Relaxed point defects in ThPbI6 (P-31c)

Each is one defect in a periodic cell, named by the atoms that it adds and removes. Nearby atoms may have rearranged, and its site needn't be the most stable one. Unless it was free, the lattice is the bulk crystal's, which may come from another functional.

Tl in place of one Pb atom (I36Pb5Th6Tl, atomic moments summing to 0.7 μB), relaxed in r2SCAN+rVV10:
48
Lattice="11.4362 6.6027 0 0 13.2054 0 0 0 14.1004" pbc="T T T"
Pb 7.629 13.215 0.028
I 2.502 4.225 1.711
I 6.461 6.661 1.773
I 2.408 8.882 1.754
I 10.055 8.863 1.819
I 6.348 10.851 1.792
I 2.662 13.235 1.792
I 10.303 13.263 1.792
I 6.223 15.495 1.796
I 10.156 17.507 1.835
Th 0.024 4.392 3.513
Th 7.608 4.42 3.526
Th 3.804 10.973 3.514
I 8.922 10.861 5.241
I 4.959 13.263 5.209
I 9.01 15.484 5.235
I 1.407 2.283 5.267
I 5.087 4.267 5.279
I 1.188 6.638 5.253
I 8.738 6.661 5.295
I 5.177 8.873 5.282
I 1.296 10.849 5.281
Pb 0.005 0.005 7.035
Pb 7.62 13.21 6.992
Pb 3.821 6.598 7.113
I 10.138 8.955 8.809
I 6.265 10.944 8.829
I 2.697 13.146 8.8
I 10.267 13.17 8.828
I 6.36 15.541 8.826
I 10.044 17.539 8.821
I 2.427 4.323 8.865
I 6.475 6.543 8.899
I 2.526 8.952 8.861
Th 7.64 8.833 10.587
Th 3.834 15.381 10.57
Th 11.411 15.425 10.578
I 1.276 2.306 12.247
I 5.212 4.302 12.311
I 1.128 6.552 12.299
I 8.78 6.573 12.312
I 5.098 8.951 12.312
I 1.38 10.943 12.284
I 9.035 10.931 12.341
I 4.961 13.139 12.335
I 8.921 15.581 12.37
Tl 0.008 0.009 14.097
Pb 3.803 6.593 14.066
